Relaxed structures: Fm-3m HfO2(110) on R-3c AlF3(11-20)

2 cells of HfO2(110) on 1 of AlF3(11-20), with [001] along [1-10-1]; the film is strained by +1.1% and −4.8% in the plane and +2.3% along its normal. The learned potential PET-MAD placed the film on the substrate, for up to three pairs of terminations. DFT then relaxed up to 6 Å on each side of the interface, with the rest of the substrate held and the rest of the film rigid, and the same atoms of each slab alone.

The interface (16 Al, 48 F, 22 Hf and 44 O atoms), relaxed in r2SCAN+rVV10:
130
Lattice="4.9969 0 0 0.3954 6.9142 0 0 0 53.76" pbc="T T F"
F 3.229 2.94 7.332
F 1.612 0.502 7.51
F 2.826 5.192 8.37
Al 2.449 0.018 8.847
Al 2.729 3.441 8.81
F 2.645 1.727 9.453
F 1.181 3.756 9.629
F 4.425 6.61 9.632
F 3.766 3.814 10.189
F 1.857 6.534 10.252
F 0.115 1.722 10.692
Al 4.974 0.002 11.161
Al 0.222 3.446 11.152
F 5.286 5.179 11.625
F 3.484 0.338 12.093
F 1.708 3.12 12.093
F 0.991 0.34 12.622
F 4.191 3.111 12.602
F 2.795 5.186 13.078
Al 2.498 0 13.563
Al 2.696 3.457 13.563
F 2.597 1.729 14.047
F 1.215 3.806 14.519
F 4.376 6.565 14.519
F 3.713 3.806 15.004
F 1.877 6.565 15.004
F 0.099 1.729 15.476
Al 0 0 15.96
Al 0.198 3.457 15.96
F 0.297 5.186 16.445
F 3.515 0.349 16.917
F 1.679 3.108 16.917
F 1.017 0.349 17.401
F 4.178 3.108 17.401
F 2.795 5.186 17.873
Al 2.498 0 18.358
Al 2.696 3.457 18.358
F 2.597 1.729 18.842
F 1.215 3.806 19.314
F 4.376 6.565 19.314
F 3.713 3.806 19.799
F 1.877 6.565 19.799
F 0.099 1.729 20.271
Al 0 0 20.755
Al 0.198 3.457 20.755
F 0.346 5.182 21.223
F 3.49 0.208 21.698
F 1.677 3.087 21.701
F 1.043 0.361 22.208
F 4.127 3.241 22.186
F 2.551 5.16 22.965
Al 2.62 3.386 23.192
Al 2.922 6.895 23.207
F 2.832 1.679 23.549
F 1.024 3.229 24.084
F 4.485 6.506 24.059
F 1.476 0.054 24.718
F 3.626 3.732 24.669
Al 5.061 3.305 25.664
F 0.885 4.913 25.733
Al 0.424 6.681 25.716
F 4.397 1.513 25.766
F 3.79 6.071 26.206
F 1.544 2.392 26.278
O 4.079 3.674 27.225
O 1.272 6.785 27.433
Hf 2.78 2.307 27.911
Hf 2.911 5.542 27.951
O 1.67 3.994 28.195
O 3.428 0.472 28.259
Hf 0.093 0.389 29.406
O 1.47 1.904 29.555
O 4.232 5.341 29.566
O 3.996 2.439 29.7
Hf 0.586 3.824 29.891
O 1.795 5.805 29.883
O 4.3 0.357 31.389
O 1.932 3.839 31.477
Hf 3.18 5.647 31.538
Hf 3.072 2.1 31.639
O 4.457 3.904 31.693
O 1.825 0.503 31.776
Hf 0.436 0.443 33.418
O 1.806 2.143 33.418
O 4.261 2.199 33.418
Hf 0.634 3.9 33.418
O 2.004 5.6 33.418
O 4.459 5.656 33.418
O 4.206 0.414 35.241
O 1.664 0.471 35.24
Hf 3.033 2.171 35.241
O 1.861 3.928 35.24
O 4.404 3.871 35.241
Hf 3.231 5.628 35.241
Hf 0.436 0.443 37.063
O 1.806 2.143 37.063
O 4.261 2.199 37.063
Hf 0.634 3.9 37.063
O 2.004 5.6 37.063
O 4.459 5.656 37.063
O 4.206 0.414 38.886
O 1.664 0.471 38.886
Hf 3.033 2.171 38.886
O 1.861 3.928 38.886
O 4.404 3.871 38.886
Hf 3.231 5.628 38.886
Hf 0.436 0.443 40.709
O 1.806 2.143 40.709
O 4.261 2.199 40.708
Hf 0.634 3.9 40.709
O 2.004 5.6 40.709
O 4.459 5.656 40.708
Hf 3.048 2.135 42.412
Hf 3.245 5.592 42.412
O 1.882 0.459 42.465
O 2.08 3.916 42.465
O 4.405 0.42 42.62
O 4.603 3.878 42.62
O 3.696 2.191 44.423
O 3.894 5.648 44.423
O 1.197 2.133 44.506
O 1.395 5.59 44.506
Hf 4.95 0.44 44.726
Hf 5.148 3.897 44.726
Hf 2.504 2.149 46.054
Hf 2.702 5.606 46.054
O 3.684 0.4 46.324
O 3.881 3.857 46.324
O 1.26 0.459 46.416
O 1.457 3.916 46.416

The strained slab of Fm-3m HfO2(110) alone (22 Hf and 44 O atoms), relaxed in r2SCAN+rVV10:
66
Lattice="4.9969 0 0 0.3954 6.9142 0 0 0 32" pbc="T T F"
O 3.713 0.411 6.749
O 1.283 0.467 6.67
O 1.482 3.924 6.67
O 3.911 3.869 6.75
Hf 2.533 2.157 7.017
Hf 2.731 5.614 7.016
Hf 4.984 0.449 8.348
Hf 5.182 3.906 8.348
O 1.238 2.142 8.576
O 3.737 2.201 8.638
O 1.436 5.599 8.576
O 3.935 5.658 8.639
O 4.418 0.426 10.453
O 4.616 3.883 10.453
O 1.893 0.467 10.588
Hf 3.057 2.147 10.634
O 2.09 3.924 10.588
Hf 3.255 5.604 10.634
Hf 0.441 0.452 12.353
O 1.812 2.152 12.353
O 4.266 2.208 12.352
Hf 0.639 3.909 12.353
O 2.009 5.609 12.353
O 4.464 5.665 12.352
O 4.211 0.423 14.175
O 1.669 0.48 14.175
Hf 3.039 2.18 14.176
O 1.867 3.937 14.175
O 4.409 3.881 14.175
Hf 3.236 5.637 14.176
Hf 0.441 0.452 15.998
O 1.812 2.152 15.998
O 4.266 2.208 15.998
Hf 0.639 3.909 15.998
O 2.009 5.609 15.998
O 4.464 5.665 15.998
O 4.211 0.423 17.821
O 1.669 0.48 17.82
Hf 3.039 2.18 17.821
O 1.867 3.937 17.82
O 4.409 3.881 17.821
Hf 3.236 5.637 17.821
Hf 0.441 0.452 19.643
O 1.812 2.152 19.643
O 4.266 2.208 19.643
Hf 0.639 3.909 19.643
O 2.009 5.609 19.643
O 4.464 5.665 19.643
Hf 3.053 2.144 21.347
Hf 3.251 5.602 21.347
O 1.887 0.468 21.4
O 2.085 3.925 21.4
O 4.41 0.43 21.555
O 4.608 3.887 21.555
O 1.202 2.143 23.441
O 3.701 2.2 23.358
O 1.4 5.6 23.441
O 3.899 5.657 23.358
Hf 4.955 0.449 23.661
Hf 5.153 3.906 23.661
Hf 2.509 2.158 24.989
Hf 2.707 5.615 24.989
O 3.689 0.409 25.258
O 3.887 3.866 25.258
O 1.265 0.468 25.35
O 1.462 3.926 25.35
